Relaxed structures: amorphous La45Si33Al22 oxide

A learned potential made each cell by melting and quenching, and set its density. DFT then relaxed only the atoms.

A cell of the glass (Al7La13O50Si10), relaxed in r2SCAN:
80
Lattice="10.4876 0 0 0 10.4876 0 0 0 10.4876" pbc="T T T"
O 9.819 6.744 0.001
O 7.927 3.934 0.058
La 7.607 7.948 0.077
O 7.604 1.201 0.304
La 3.685 9.152 0.32
O 1.451 4.758 0.595
O 9.925 9.224 0.665
Si 0.313 7.849 0.753
O 9.836 2.383 0.915
O 4.16 5.179 0.946
Al 4.64 2.023 1.311
O 3.03 2.837 1.371
Si 2.766 4.472 1.499
La 9.552 4.841 1.64
O 4.5 0.329 1.743
O 7.371 6.38 2.109
O 7.059 9.038 2.086
La 8.937 0.301 2.177
O 0.625 7.307 2.261
O 5.7 2.963 2.42
O 3.597 8.114 2.627
La 5.144 5.812 3.042
O 2.694 4.988 3.054
O 1.376 9.824 3.119
Al 1.908 8.141 3.163
Al 7.603 7.737 3.372
O 9.988 3.967 3.716
La 5.177 9.719 3.722
O 7.813 2.089 3.879
Si 6.291 2.693 3.909
O 10.4 1.232 4.093
O 8.191 9.471 4.194
O 8.837 6.805 4.32
O 6.031 7.588 4.269
Si 1.231 0.336 4.39
O 2.598 1.137 4.647
Al 9.388 2.579 4.615
O 5.266 1.706 4.705
O 6.327 4.139 4.667
O 1.799 7.578 4.841
La 1.132 5.125 4.92
Al 3.759 1.946 5.651
O 0.964 9.884 5.722
Si 7.978 9.694 5.782
O 3.249 3.623 5.884
Si 8.823 6.714 5.93
O 6.375 9.824 6.105
Si 1.803 8.531 6.175
O 9.608 3.097 6.266
Al 6.514 4.518 6.389
O 10.165 6.089 6.529
O 8.5 8.259 6.494
O 3.339 8.991 6.546
O 8.698 0.404 6.551
O 7.54 5.917 6.555
O 5.017 5.445 6.754
O 2.447 5.893 6.796
Si 3.564 4.765 7.005
O 3.971 1.263 7.242
La 5.858 7.784 7.273
O 6.462 3.3 7.604
O 1.053 8.166 7.551
Si 10.089 2.69 7.748
O 0.668 1.473 7.819
Al 3.528 10.197 7.871
La 10.074 9.92 8.24
La 6.527 0.95 8.324
O 0.39 3.873 8.509
O 3.423 4.295 8.547
O 4.908 9.509 8.737
O 8.882 2.153 8.783
La 1.09 6.039 8.757
O 7.824 9.435 8.855
O 2.475 0 9.265
O 6.01 6.81 9.352
La 2.327 2.381 9.451
La 5.71 4.478 9.631
O 4.904 2.217 10.063
Si 8.561 2.441 10.403
O 1.695 7.91 10.411

A cell of the glass (Al6La14O50Si10), relaxed in r2SCAN:
80
Lattice="10.5384 0 0 0 10.5384 0 0 0 10.5384" pbc="T T T"
Al 0.053 5.682 0.307
O 1.806 5.994 0.257
O 5.866 10.31 0.502
O 10.348 0.66 0.638
Si 3.677 2.131 0.808
O 9.862 4.198 0.929
O 2.673 3.373 1.048
O 2.849 0.818 1.223
O 7.905 8.431 1.155
Al 6.482 1.251 1.408
O 5.811 5.882 1.401
O 10.183 7.063 1.352
O 5.04 2.365 1.685
O 3.587 8.266 1.73
La 0.687 2.351 2.084
La 3.516 5.317 2.106
Si 8.906 7.681 2.184
O 7.761 2.22 2.286
La 5.84 8.432 2.502
O 6.212 0.164 2.935
La 7.179 4.381 2.892
O 8.029 6.595 3.016
La 1.456 8.105 3.023
O 9.451 8.763 3.284
O 1.317 4.221 3.615
O 4.818 4.409 3.818
O 2.97 6.688 3.942
O 10.373 1.1 3.951
O 2.36 1.359 4.113
La 8.001 0.722 4.2
O 0.111 6.47 4.345
La 4.55 2.031 4.358
O 9.34 4.154 4.692
Si 0.307 4.903 4.666
Si 1.122 0.622 4.81
O 1.403 9.542 4.877
O 7.118 3.027 4.977
O 6.435 7.777 5.035
La 8.978 7.776 5.497
O 5.802 0.432 5.619
La 3.536 5.349 5.669
Si 8.332 3.571 5.892
O 9 10.059 6.003
O 3.54 3.197 6.12
O 0.799 4.736 6.236
O 0.836 0.954 6.44
Si 6.049 7.698 6.601
O 8.945 2.36 6.793
O 8.015 4.807 6.908
O 4.826 8.775 6.93
Si 5.062 10.432 6.916
Al 9.662 0.768 6.983
O 5.48 6.174 6.993
O 3.541 0.418 7.078
O 0.32 7.403 7.113
La 1.871 9.097 7.237
O 7.342 8.025 7.507
Al 0.574 5.773 7.674
Al 6.488 4.95 7.817
La 2.435 2.406 7.87
O 6.012 3.306 8.033
O 2.267 5.354 8.211
O 5.874 0.32 8.276
O 9.555 0.181 8.654
O 2.791 7.775 9.043
Al 5.794 1.942 9.059
O 10.163 5.455 9.122
O 0.382 2.309 9.181
O 1.603 10.516 9.154
La 8.809 3.421 9.535
O 6.853 5.459 9.483
Si 2.772 6.233 9.492
La 7.473 9.358 9.577
Si 0.241 0.726 9.651
O 4.131 1.985 9.749
O 4.221 5.64 9.961
O 5.678 7.829 10.105
O 7.077 1.919 10.251
Si 5.722 6.249 10.351
La 3.732 9.596 10.404

A cell of the glass (Al7La13O50Si10), relaxed in r2SCAN:
80
Lattice="10.4876 0 0 0 10.4876 0 0 0 10.4876" pbc="T T T"
La 4.971 0.163 0.18
O 9.786 4.356 0.205
O 9.515 9.765 0.323
O 2.177 3.089 0.458
Al 7.553 7.612 0.542
O 4.093 8.476 0.598
O 3.593 6.006 0.813
O 8.848 1.932 1.037
O 4.726 2.613 0.959
O 6.092 6.61 1
Si 8.907 3.55 1.319
Si 4.571 7.175 1.413
La 1.399 5.308 1.521
Si 3.24 2.621 1.613
O 7.514 4.287 1.61
O 0.727 7.917 1.578
O 3.017 1.12 2.161
O 7.985 7.929 2.176
La 8.576 10.168 2.54
O 6.001 10.442 2.474
O 9.972 3.701 2.639
O 2.991 3.79 2.729
O 4.645 7.166 3.003
Si 0.902 8.248 3.183
O 0.486 1.255 3.376
La 6.931 6.116 3.451
Al 2.148 0.623 3.634
O 2.08 9.32 3.556
Si 10.074 2.514 3.806
O 1.377 6.78 3.797
O 10.038 8.818 3.862
O 8.568 1.907 3.981
Si 5.853 10.418 4.09
O 7.315 9.877 4.595
O 5.766 1.484 4.698
La 4.172 3.464 4.729
O 6.643 4.033 4.776
O 4.705 9.628 4.9
O 2.856 1.443 5.022
Al 7.232 2.424 4.975
La 3.587 7.605 5.043
O 0.009 3.255 5.176
O 8.477 6.424 5.257
O 5.363 6.248 5.449
La 0.178 5.608 5.77
La 8.786 8.766 5.943
O 2.558 5.023 6.274
O 7.724 2.23 6.653
La 6.959 5.482 6.92
O 0.284 7.67 6.851
La 4.027 0.513 6.998
O 4.269 3.136 6.994
O 2.517 8.969 7.008
O 0.071 10.263 6.987
La 10.211 2.114 7.296
O 7.259 8.005 7.441
Si 3.07 4.101 7.536
Si 0.971 9.005 7.499
O 9.567 4.981 7.822
O 1.868 3.082 8.036
Si 7.124 2.082 8.195
O 4.821 8.969 8.297
O 5.898 1.097 8.43
Si 6.172 8.151 8.616
O 6.872 3.609 8.698
O 3.573 4.985 8.771
O 8.44 1.393 8.866
O 5.735 6.581 8.855
La 3.103 7.322 9.13
O 0.995 8.811 9.123
O 3.239 0.889 9.286
Al 9.882 5.603 9.431
O 0.427 1.452 9.467
Al 2.016 2.075 9.526
O 0.95 6.321 9.909
O 6.786 8.816 9.996
O 8.999 7.061 10.115
Al 9.468 0.917 10.2
La 5.5 4.52 10.332
Al 10.442 8.224 10.462

A cell of the glass (Al6La14O50Si10), relaxed in r2SCAN:
80
Lattice="10.5384 0 0 0 10.5384 0 0 0 10.5384" pbc="T T T"
La 7.68 1.179 0.24
O 2.018 7.103 0.349
La 9.373 7.199 0.28
O 2.583 1.616 0.364
La 6.052 4.609 0.738
O 10.204 5.063 0.829
La 4.061 10.333 0.897
O 3.518 3.916 1.37
O 6.163 0.188 1.65
O 9.536 0.654 1.659
Si 2.718 2.53 1.694
Si 1.847 7.355 1.924
O 0.315 7.787 2.244
O 7.998 7.757 2.216
O 1.203 2.765 2.284
O 6.758 2.937 2.38
O 2.927 8.518 2.513
O 3.506 1.599 2.807
Al 10.411 1.69 2.759
O 5.713 5.887 2.767
O 2.182 6.038 2.796
La 9.164 9.352 3.224
La 0.15 4.899 3.289
O 8.28 5.192 3.289
Al 7.253 6.597 3.289
O 9.409 2.862 3.526
Al 7.854 3.56 3.6
La 5.819 1.183 3.65
La 3.96 5.062 4.037
Si 3.273 8.711 4.127
O 0.231 0.786 4.221
O 4.559 9.672 4.256
O 7.542 10.477 4.633
O 2.028 9.498 4.803
O 1.958 3.928 4.883
O 7.402 7.227 4.941
O 3.468 7.349 4.971
O 7.339 2.901 5.215
O 4.772 3.029 5.222
La 2.299 1.577 5.313
O 9.928 8.903 5.386
O 10.168 5.103 5.684
La 6.194 8.798 5.909
Si 0.893 9.076 5.94
La 9.2 0.984 6.029
Si 6.046 3.039 6.223
Al 0.967 4.196 6.363
O 4.335 5.705 6.516
O 1.221 7.588 6.452
Al 2.763 6.682 6.685
O 0.615 2.507 6.762
La 9.268 6.764 6.836
O 0.919 10.396 6.871
O 5.995 1.614 7.06
O 6.315 4.289 7.226
O 8.001 9.527 7.178
O 1.894 5.244 7.441
O 3.38 1.651 7.659
O 4.709 9.92 7.709
Si 5.365 5.547 7.751
O 6.292 6.94 7.928
O 3.362 7.619 8.015
Si 4.81 1.035 8.098
Si 8.72 9.514 8.618
O 9.809 8.33 8.7
Si 3.82 8.926 8.75
O 9.267 0.482 8.904
La 1.234 1.199 8.902
O 9.496 5.495 8.944
O 4.701 5.145 9.185
O 2.74 9.863 9.46
O 5.343 1.16 9.609
O 0.467 3.38 9.585
Al 6.418 7.725 9.581
La 2.301 5.115 9.785
O 7.595 9.09 9.753
O 4.886 8.499 9.932
Si 9.686 4.252 10.007
O 8.294 3.452 10.316
O 7.081 6.451 10.528

A cell of the glass (Al7La13O50Si10), relaxed in r2SCAN:
80
Lattice="10.4876 0 0 0 10.4876 0 0 0 10.4876" pbc="T T T"
Al 5.986 4.057 0.141
O 5.798 5.795 0.058
Si 1.453 7.573 0.191
O 10.294 7.858 0.247
La 1.454 3.845 0.276
Si 5.369 7.331 0.328
O 4.78 2.86 0.593
O 6.782 8.138 0.602
O 8.5 10.296 0.583
La 8.75 2.202 0.726
La 8.385 6.139 0.712
Al 6.661 9.957 0.713
O 2.315 8.758 0.829
O 1.785 6.166 0.947
O 4.762 10.132 1.014
O 7.268 3.992 1.366
O 4.55 7.464 1.718
O 0.129 2.431 1.86
O 2.681 2.485 2.024
Al 3.569 9.289 1.987
Si 4.219 2.881 2.136
O 6.757 10.267 2.534
O 4.403 4.387 2.689
Al 1.358 1.548 2.796
O 2.303 10.429 2.818
O 7.808 6.478 3.143
O 5.011 1.852 3.191
La 3.003 6.37 3.199
O 0.834 8.029 3.422
O 0.033 0.301 3.505
Si 6.368 0.955 3.57
O 7.562 2.042 3.636
O 3.98 8.774 3.693
Si 1.127 9.586 3.714
La 6.718 4.438 3.838
O 1.266 4.873 3.929
La 6.139 8.181 3.872
O 1.686 2.242 4.476
La 9.86 6.249 4.61
O 5.002 6.226 4.792
O 6.023 0.168 4.965
O 8.652 4.391 4.967
La 9.483 1.951 5.093
Si 1.671 3.78 5.085
O 1.658 9.662 5.258
La 3.509 0.496 5.639
O 3.111 4.22 5.669
O 0.474 3.695 6.17
Al 4.393 5.284 6.157
O 9.156 0.095 6.353
O 8.803 7.474 6.353
O 5.755 4.311 6.633
O 1.083 6.74 6.633
O 7.697 2.486 7.016
La 0.298 9.107 7.065
La 7.067 0.073 7.347
O 4.302 9.526 7.287
O 3.667 6.458 7.391
O 6.428 7.818 7.372
O 1.718 0.754 7.472
O 5.18 1.822 7.494
Si 6.254 3.063 7.56
Si 7.984 7.459 7.756
Al 4.72 7.927 7.849
Si 1.996 6.318 7.894
La 9.545 4.263 7.97
O 1.602 4.922 8.568
O 8.603 8.759 8.6
O 8.239 6.16 8.658
Si 0.976 1.153 8.863
O 10.257 2.242 8.982
O 1.781 7.518 9.023
O 6.607 3.536 9.085
O 0.299 10.203 9.311
La 4.111 0.459 9.457
O 6.43 0.279 9.604
O 4.609 7.985 9.565
O 2.122 1.679 9.877
Al 9.492 9.309 10.081
O 9.682 4.42 10.409

A cell of the glass (Al6La14O50Si10), relaxed in r2SCAN:
80
Lattice="10.5384 0 0 0 10.5384 0 0 0 10.5384" pbc="T T T"
O 4.562 8.444 0.004
O 1.9 0.78 0.099
Si 8.296 3.947 0.245
O 7.167 9.875 0.211
O 4.92 1.347 0.561
O 3.02 3.841 0.671
Si 4.118 7.014 0.765
La 1.167 9.11 0.842
O 9.424 0.51 0.938
La 7.688 7.419 0.93
O 2.681 7.418 1.364
La 1.149 2.593 1.51
O 5.379 6.538 1.682
La 5.229 3.302 1.799
O 7.821 4.035 1.793
La 5.324 10.115 1.816
O 10.285 7.802 2.238
Al 8.627 1.15 2.393
O 6.881 1.381 2.596
O 0.116 4.96 2.642
O 9.655 2.474 2.876
O 1.653 0.145 2.975
O 3.049 2.4 2.977
O 6.971 8.668 2.987
Al 9.062 4.154 3.089
Si 10.179 6.452 3.132
O 8.573 6.074 3.193
O 8.829 10.508 3.7
O 4.217 0.145 3.834
Si 2.831 1.025 3.787
O 5.788 3.831 3.958
Si 7.742 9.376 4.219
La 6.445 6.061 4.496
O 0.385 6.826 4.535
La 0.346 9.382 4.572
La 6.809 2.022 4.941
O 8.546 3.986 4.86
O 8.703 8.36 5.015
O 4.596 7.459 5.211
O 6.753 10.036 5.338
O 2.463 1.242 5.356
Al 0.883 6.105 6.032
O 2.567 5.821 6.14
O 1.992 8.873 6.117
Si 9.342 3.655 6.245
La 4.195 9.865 6.151
O 0.252 4.435 6.314
O 9.324 2.017 6.377
Si 4.007 6.521 6.398
O 4.913 5.148 6.503
O 5.296 1.937 6.625
O 7.281 6.547 6.594
La 3.283 3.117 6.766
O 10.139 9.811 6.979
La 7.913 8.541 7.3
O 0.31 7.065 7.456
Al 0.952 8.73 7.504
Al 9.858 0.9 7.642
O 8.604 4.176 7.589
O 4.115 7.443 7.748
O 5.735 9.631 8.024
O 3.366 0.907 8.265
O 0.814 1.473 8.308
La 6.487 5.171 8.331
O 8.58 0.514 8.841
O 2.097 4.432 8.771
O 4.515 3.61 8.928
La 10.429 5.04 8.872
Al 5.189 8.224 8.912
O 1.634 9.485 8.93
Si 1.984 0.592 9.029
La 5.772 1.353 9.019
O 6.681 7.341 9.216
Si 3.376 4.428 9.762
O 7.058 3.252 10.01
O 4.046 5.911 10.056
O 9.459 8.806 10.085
O 8.412 5.502 10.198
Si 8.674 10.231 10.271
O 9.819 3.423 10.535
